Relaxed surfaces of CsHfCuS3 (Cmcm)

Miller indices refer to the conventional cell with roughly a = 3.8 Å, b = 15.2 Å, c = 9.8 Å. A slab's termination, or an adsorbate's site, needn't be the most stable one. Unless it was free, the lattice is the bulk crystal's, which may come from another functional.

A (130) slab (6 Cs, 6 Cu, 6 Hf and 18 S atoms), relaxed in r2SCAN+rVV10 with the first 12 atoms held:
36
Lattice="9.4856 0 0 0 9.7608 0 0 0 24.7711" pbc="T T F"
Cu 4.415 2.44 11.204
Cs 8.257 2.44 11.702
S 5.344 0.479 11.884
S 2.202 2.44 11.899
S 5.344 4.401 11.884
Hf 2.867 0 12.386
Hf 2.867 4.88 12.386
S 0.39 5.36 12.887
S 3.532 7.321 12.872
S 0.39 9.282 12.887
Cs 6.963 7.321 13.069
Cu 1.32 7.321 13.567
Cs 0.921 2.44 8.451
Cu 6.53 2.44 8.683
S 7.416 0.445 8.8
S 7.416 4.436 8.8
S 4.309 2.44 8.856
S 5.54 7.321 9.431
Hf 5.132 0.045 9.528
Hf 5.132 4.835 9.528
Cs 9.169 7.321 9.595
S 2.585 5.325 9.885
S 2.585 9.316 9.885
Cu 3.477 7.321 10.552
Cu 2.258 2.44 14.219
S 3.149 0.445 14.886
S 3.149 4.435 14.886
Cs 6.051 2.44 15.176
Hf 0.602 4.926 15.243
Hf 0.602 9.715 15.243
S 0.194 2.44 15.34
S 1.425 7.321 15.915
S 7.804 5.325 15.971
S 7.804 9.316 15.971
Cu 8.69 7.321 16.088
Cs 4.813 7.321 16.321

A (130) slab (6 Cs, 6 Cu, 6 Hf and 18 S atoms), relaxed in r2SCAN+rVV10 with the first 19 atoms held:
36
Lattice="9.4856 0 0 0 9.7608 0 0 0 24.7711" pbc="T T F"
Cs 0.921 2.44 7.201
Cu 6.53 2.44 7.433
S 7.416 0.445 7.55
S 4.309 2.44 7.606
S 7.416 4.436 7.55
S 5.54 7.321 8.181
Hf 5.132 0.045 8.278
Hf 5.132 4.835 8.278
Cs 9.169 7.321 8.345
S 2.585 5.325 8.635
S 2.585 9.316 8.635
Cu 3.477 7.321 9.302
Cu 4.415 2.44 9.954
Cs 8.257 2.44 10.452
S 5.344 0.479 10.634
S 2.202 2.44 10.649
S 5.344 4.401 10.634
Hf 2.867 0 11.136
Hf 2.867 4.88 11.136
S 0.334 5.4 11.403
S 0.334 9.242 11.403
Cs 6.897 7.321 11.536
S 3.526 7.321 11.623
Cu 1.289 7.321 12.188
Cu 2.125 2.44 12.949
S 2.987 0.439 13.634
S 2.987 4.442 13.634
Hf 0.427 4.94 13.783
Hf 0.427 9.702 13.783
S 0.006 2.44 13.902
Cs 5.897 2.44 13.861
S 7.622 5.331 14.469
S 1.245 7.321 14.518
S 7.622 9.31 14.469
Cu 8.51 7.321 14.629
Cs 4.68 7.321 14.967

A (130) slab with CO added as an adsorbate (1 C, 6 Cs, 6 Cu, 6 Hf, 1 O and 18 S atoms), relaxed in r2SCAN+rVV10 with the first 19 atoms held:
38
Lattice="9.4856 0 0 0 9.7608 0 0 0 24.7711" pbc="T T F"
Cs 0.921 2.44 7.201
Cu 6.53 2.44 7.433
S 7.416 0.445 7.55
S 4.309 2.44 7.606
S 7.416 4.436 7.55
S 5.54 7.321 8.181
Hf 5.132 0.045 8.278
Hf 5.132 4.835 8.278
Cs 9.169 7.321 8.345
S 2.585 5.325 8.635
S 2.585 9.316 8.635
Cu 3.477 7.321 9.302
Cu 4.415 2.44 9.954
Cs 8.257 2.44 10.452
S 5.344 0.479 10.634
S 2.202 2.44 10.649
S 5.344 4.401 10.634
Hf 2.867 0 11.136
Hf 2.867 4.88 11.136
S 0.362 5.394 11.399
S 0.337 9.23 11.403
Cs 6.91 7.304 11.539
S 3.531 7.325 11.628
Cu 1.29 7.309 12.212
Cu 2.122 2.453 12.964
S 2.981 0.449 13.641
S 3.03 4.436 13.634
Cs 5.896 2.435 13.834
S 9.463 2.43 13.845
Hf 0.451 4.939 13.847
Hf 0.431 9.699 13.776
S 1.259 7.351 14.538
S 7.625 9.306 14.472
S 7.647 5.326 14.571
Cu 8.521 7.322 14.662
Cs 4.684 7.336 14.961
C 0.834 4.358 16.098
O 0.979 4.046 17.174

A (130) slab with CO added as an adsorbate (1 C, 6 Cs, 6 Cu, 6 Hf, 1 O and 18 S atoms), relaxed in r2SCAN+rVV10 with the first 19 atoms held:
38
Lattice="9.4856 0 0 0 9.7608 0 0 0 24.7711" pbc="T T F"
Cs 0.921 2.44 7.201
Cu 6.53 2.44 7.433
S 7.416 0.445 7.55
S 4.309 2.44 7.606
S 7.416 4.436 7.55
S 5.54 7.321 8.181
Hf 5.132 0.045 8.278
Hf 5.132 4.835 8.278
Cs 9.169 7.321 8.345
S 2.585 5.325 8.635
S 2.585 9.316 8.635
Cu 3.477 7.321 9.302
Cu 4.415 2.44 9.954
Cs 8.257 2.44 10.452
S 5.344 0.479 10.634
S 2.202 2.44 10.649
S 5.344 4.401 10.634
Hf 2.867 0 11.136
Hf 2.867 4.88 11.136
S 0.333 5.404 11.377
S 0.333 9.238 11.377
S 3.517 7.321 11.63
Cs 6.911 7.32 11.574
Cu 1.27 7.321 12.19
Cu 2.102 2.441 12.954
S 2.964 0.437 13.637
S 2.964 4.445 13.637
Hf 0.399 9.703 13.749
Hf 0.4 4.941 13.75
Cs 5.895 2.442 13.895
S 9.461 2.441 13.886
S 7.62 5.401 14.39
S 7.619 9.243 14.387
S 1.191 7.322 14.516
Cs 4.632 7.322 14.984
Cu 8.509 7.322 15.336
C 8.167 7.333 17.122
O 7.715 7.349 18.171
